Relaxed structures from a DFT study of CH2CH adsorbed on Si-terminated tetragonal WSi2(112)

They can include metastable forms and reference structures, such as a clean host or a free molecule. Learned potentials proposed many of the starting structures, and made any amorphous part.

A slab (C2H3Si60W24), relaxed in rev-vdW-DF2 with the first 48 atoms held:
89
Lattice="12.8777 0 0 -3.2607 9.6582 0 0 0 25" pbc="T T F"
Si 3.079 3.092 6
Si 9.518 3.092 6
Si -0.154 6.311 6
Si 6.285 6.311 6
Si 3.051 9.531 6
Si 9.49 9.531 6
Si 5.51 2.3 6.67
Si 11.949 2.3 6.67
Si 2.276 5.519 6.67
Si 8.715 5.519 6.67
Si -0.957 8.739 6.67
Si 5.482 8.739 6.67
W 1.479 1.485 7.322
W 7.918 1.485 7.322
W 4.685 4.705 7.322
W 11.124 4.705 7.322
W 1.451 7.924 7.322
W 7.89 7.924 7.322
Si 3.887 0.671 7.973
Si 10.326 0.671 7.973
Si 0.654 3.89 7.973
Si 7.093 3.89 7.973
Si 3.86 7.109 7.973
Si 10.299 7.109 7.973
Si 3.085 3.098 8.643
Si 9.524 3.098 8.643
Si -0.148 6.317 8.643
Si 6.29 6.317 8.643
Si 3.057 9.537 8.643
Si 9.496 9.537 8.643
W 5.493 2.283 9.294
W 11.932 2.283 9.294
W 2.26 5.503 9.294
W 8.699 5.503 9.294
W -0.973 8.722 9.294
W 5.465 8.722 9.294
Si 1.462 1.468 9.946
Si 7.901 1.468 9.946
Si 4.668 4.688 9.946
Si 11.107 4.688 9.946
Si 1.435 7.907 9.946
Si 7.874 7.907 9.946
Si 3.893 0.676 10.616
Si 10.332 0.676 10.616
Si 0.66 3.896 10.616
Si 7.099 3.896 10.616
Si 3.866 7.115 10.616
Si 10.304 7.115 10.616
W 3.068 3.099 11.315
W 9.514 3.09 11.262
W -0.155 6.304 11.288
W 6.289 6.308 11.273
W 3.049 9.536 11.263
W 9.489 9.53 11.27
Si 5.503 2.304 11.889
Si 11.951 2.288 11.874
Si 2.28 5.49 11.942
Si 8.714 5.51 11.88
Si -0.972 8.739 11.884
Si 5.485 8.741 11.874
Si 7.902 1.463 12.718
Si 11.095 4.688 12.725
Si 1.429 7.928 12.669
Si 1.449 1.468 12.752
Si 4.658 4.704 12.804
Si 7.872 7.91 12.759
W 3.932 0.668 13.167
W 10.347 0.699 13.181
W 0.669 3.913 13.228
W 7.125 3.92 13.171
W 10.341 7.135 13.188
W 3.89 7.168 13.165
Si 3.255 2.977 13.941
Si 9.45 3.105 13.875
Si -0.214 6.287 13.901
Si 6.251 6.307 13.884
Si 3.037 9.508 13.875
Si 9.466 9.562 13.885
Si 5.722 2.203 14.416
Si 11.777 2.516 14.356
Si 8.661 5.676 14.394
Si 5.505 8.799 14.374
Si -0.996 8.871 14.397
Si 2.081 6.019 14.482
C 1.959 3.6 15.117
H 1.602 2.74 15.708
C 2.185 4.856 15.963
H 3.132 4.888 16.526
H 1.344 5.013 16.658

A slab (C2H3Si60W24), relaxed in rev-vdW-DF2 with the first 48 atoms held:
89
Lattice="12.8777 0 0 -3.2607 9.6582 0 0 0 25" pbc="T T F"
Si 3.079 3.092 6
Si 9.518 3.092 6
Si -0.154 6.311 6
Si 6.285 6.311 6
Si 3.051 9.531 6
Si 9.49 9.531 6
Si 5.51 2.3 6.67
Si 11.949 2.3 6.67
Si 2.276 5.519 6.67
Si 8.715 5.519 6.67
Si -0.957 8.739 6.67
Si 5.482 8.739 6.67
W 1.479 1.485 7.322
W 7.918 1.485 7.322
W 4.685 4.705 7.322
W 11.124 4.705 7.322
W 1.451 7.924 7.322
W 7.89 7.924 7.322
Si 3.887 0.671 7.973
Si 10.326 0.671 7.973
Si 0.654 3.89 7.973
Si 7.093 3.89 7.973
Si 3.86 7.109 7.973
Si 10.299 7.109 7.973
Si 3.085 3.098 8.643
Si 9.524 3.098 8.643
Si -0.148 6.317 8.643
Si 6.29 6.317 8.643
Si 3.057 9.537 8.643
Si 9.496 9.537 8.643
W 5.493 2.283 9.294
W 11.932 2.283 9.294
W 2.26 5.503 9.294
W 8.699 5.503 9.294
W -0.973 8.722 9.294
W 5.465 8.722 9.294
Si 1.462 1.468 9.946
Si 7.901 1.468 9.946
Si 4.668 4.688 9.946
Si 11.107 4.688 9.946
Si 1.435 7.907 9.946
Si 7.874 7.907 9.946
Si 3.893 0.676 10.616
Si 10.332 0.676 10.616
Si 0.66 3.896 10.616
Si 7.099 3.896 10.616
Si 3.866 7.115 10.616
Si 10.304 7.115 10.616
W 3.078 3.088 11.294
W 9.513 3.086 11.267
W -0.146 6.318 11.316
W 6.283 6.303 11.261
W 3.045 9.529 11.266
W 9.492 9.532 11.274
Si 5.514 2.294 11.876
Si 11.944 2.289 11.876
Si 2.278 5.505 11.889
Si 8.692 5.529 11.877
Si -0.975 8.741 11.899
Si 5.489 8.744 11.874
Si 1.489 7.922 12.624
Si 11.066 4.627 12.656
Si 1.479 1.447 12.77
Si 7.894 1.46 12.782
Si 4.668 4.683 12.777
Si 7.859 7.894 12.798
W 3.921 0.688 13.195
W 10.356 0.703 13.179
W 0.684 3.933 13.188
W 7.117 3.92 13.18
W 3.894 7.132 13.15
W 10.329 7.144 13.179
Si 9.52 3.033 13.903
Si 3.06 3.095 13.923
Si 6.283 6.288 13.878
Si 3.045 9.508 13.88
Si 9.502 9.462 13.899
Si -0.411 6.035 13.973
Si -0.651 2.156 14.361
Si 5.534 2.363 14.361
Si 8.946 5.4 14.363
Si 5.529 8.761 14.366
Si 2.316 5.653 14.479
Si -0.538 8.546 14.476
C 0.135 7.041 15.513
C 1.525 6.642 15.997
H -0.676 6.786 16.22
H 2.205 7.491 16.168
H 1.464 6.051 16.925

A slab (C2H3Si60W24), relaxed in rev-vdW-DF2 with the first 48 atoms held:
89
Lattice="12.8777 0 0 -3.2607 9.6582 0 0 0 25" pbc="T T F"
Si 3.079 3.092 6
Si 9.518 3.092 6
Si -0.154 6.311 6
Si 6.285 6.311 6
Si 3.051 9.531 6
Si 9.49 9.531 6
Si 5.51 2.3 6.67
Si 11.949 2.3 6.67
Si 2.276 5.519 6.67
Si 8.715 5.519 6.67
Si -0.957 8.739 6.67
Si 5.482 8.739 6.67
W 1.479 1.485 7.322
W 7.918 1.485 7.322
W 4.685 4.705 7.322
W 11.124 4.705 7.322
W 1.451 7.924 7.322
W 7.89 7.924 7.322
Si 3.887 0.671 7.973
Si 10.326 0.671 7.973
Si 0.654 3.89 7.973
Si 7.093 3.89 7.973
Si 3.86 7.109 7.973
Si 10.299 7.109 7.973
Si 3.085 3.098 8.643
Si 9.524 3.098 8.643
Si -0.148 6.317 8.643
Si 6.29 6.317 8.643
Si 3.057 9.537 8.643
Si 9.496 9.537 8.643
W 5.493 2.283 9.294
W 11.932 2.283 9.294
W 2.26 5.503 9.294
W 8.699 5.503 9.294
W -0.973 8.722 9.294
W 5.465 8.722 9.294
Si 1.462 1.468 9.946
Si 7.901 1.468 9.946
Si 4.668 4.688 9.946
Si 11.107 4.688 9.946
Si 1.435 7.907 9.946
Si 7.874 7.907 9.946
Si 3.893 0.676 10.616
Si 10.332 0.676 10.616
Si 0.66 3.896 10.616
Si 7.099 3.896 10.616
Si 3.866 7.115 10.616
Si 10.304 7.115 10.616
W 3.079 3.09 11.27
W 9.512 3.095 11.267
W -0.158 6.309 11.271
W 6.284 6.31 11.273
W 3.05 9.528 11.273
W 9.496 9.525 11.262
Si 5.505 2.299 11.877
Si 11.95 2.299 11.875
Si 2.267 5.518 11.877
Si 8.708 5.52 11.876
Si -0.965 8.739 11.879
Si 5.481 8.738 11.878
Si 7.91 1.448 12.772
Si 1.463 1.454 12.768
Si 4.673 4.673 12.759
Si 11.106 4.673 12.756
Si 1.436 7.892 12.76
Si 7.869 7.905 12.786
W 3.92 0.701 13.178
W 10.355 0.696 13.16
W 0.683 3.922 13.183
W 7.123 3.924 13.185
W 3.885 7.14 13.173
W 10.324 7.139 13.178
Si 3.087 3.045 13.885
Si 9.522 3.04 13.883
Si -0.151 6.266 13.887
Si 6.271 6.288 13.88
Si 3.068 9.469 13.889
Si 9.491 9.491 13.881
Si 5.732 2.191 14.372
Si 12.082 2.237 14.364
Si 2.499 5.428 14.367
Si 8.892 5.445 14.373
Si -0.755 8.648 14.379
Si 5.681 8.664 14.508
C 5.585 8.665 16.378
H 10.094 0.699 16.694
H 4.977 7.885 16.854
C 6.221 9.566 17.14
H 6.158 9.553 18.231

A slab (C2H3Si60W24), relaxed in rev-vdW-DF2 with the first 48 atoms held:
89
Lattice="12.8777 0 0 -3.2607 9.6582 0 0 0 25" pbc="T T F"
Si 3.079 3.092 6
Si 9.518 3.092 6
Si -0.154 6.311 6
Si 6.285 6.311 6
Si 3.051 9.531 6
Si 9.49 9.531 6
Si 5.51 2.3 6.67
Si 11.949 2.3 6.67
Si 2.276 5.519 6.67
Si 8.715 5.519 6.67
Si -0.957 8.739 6.67
Si 5.482 8.739 6.67
W 1.479 1.485 7.322
W 7.918 1.485 7.322
W 4.685 4.705 7.322
W 11.124 4.705 7.322
W 1.451 7.924 7.322
W 7.89 7.924 7.322
Si 3.887 0.671 7.973
Si 10.326 0.671 7.973
Si 0.654 3.89 7.973
Si 7.093 3.89 7.973
Si 3.86 7.109 7.973
Si 10.299 7.109 7.973
Si 3.085 3.098 8.643
Si 9.524 3.098 8.643
Si -0.148 6.317 8.643
Si 6.29 6.317 8.643
Si 3.057 9.537 8.643
Si 9.496 9.537 8.643
W 5.493 2.283 9.294
W 11.932 2.283 9.294
W 2.26 5.503 9.294
W 8.699 5.503 9.294
W -0.973 8.722 9.294
W 5.465 8.722 9.294
Si 1.462 1.468 9.946
Si 7.901 1.468 9.946
Si 4.668 4.688 9.946
Si 11.107 4.688 9.946
Si 1.435 7.907 9.946
Si 7.874 7.907 9.946
Si 3.893 0.676 10.616
Si 10.332 0.676 10.616
Si 0.66 3.896 10.616
Si 7.099 3.896 10.616
Si 3.866 7.115 10.616
Si 10.304 7.115 10.616
W 3.077 3.09 11.271
W 9.524 3.087 11.262
W -0.154 6.309 11.27
W 6.279 6.315 11.266
W 3.051 9.53 11.272
W 9.487 9.529 11.271
Si 5.509 2.299 11.876
Si 11.94 2.3 11.879
Si 2.272 5.518 11.877
Si 8.717 5.518 11.875
Si -0.966 8.738 11.877
Si 5.474 8.74 11.876
Si 1.463 1.453 12.762
Si 7.894 1.465 12.791
Si 4.677 4.667 12.772
Si 11.107 4.674 12.768
Si 1.44 7.891 12.758
Si 7.872 7.893 12.755
W 3.914 0.702 13.173
W 10.35 0.701 13.178
W 0.687 3.921 13.178
W 7.12 3.914 13.161
W 3.89 7.143 13.184
W 10.326 7.141 13.184
Si 3.096 3.034 13.883
Si 9.52 3.055 13.879
Si -0.147 6.263 13.886
Si 6.288 6.259 13.883
Si 3.038 9.505 13.879
Si 9.493 9.486 13.887
Si -0.728 2.209 14.38
Si 2.501 5.41 14.373
Si 8.844 5.46 14.365
Si -0.732 8.645 14.367
Si 5.66 8.664 14.373
Si 5.703 2.217 14.508
C 5.661 2.242 16.385
H 3.718 1.428 16.69
H 6.552 2.654 16.877
C 4.629 1.838 17.138
H 4.651 1.895 18.23
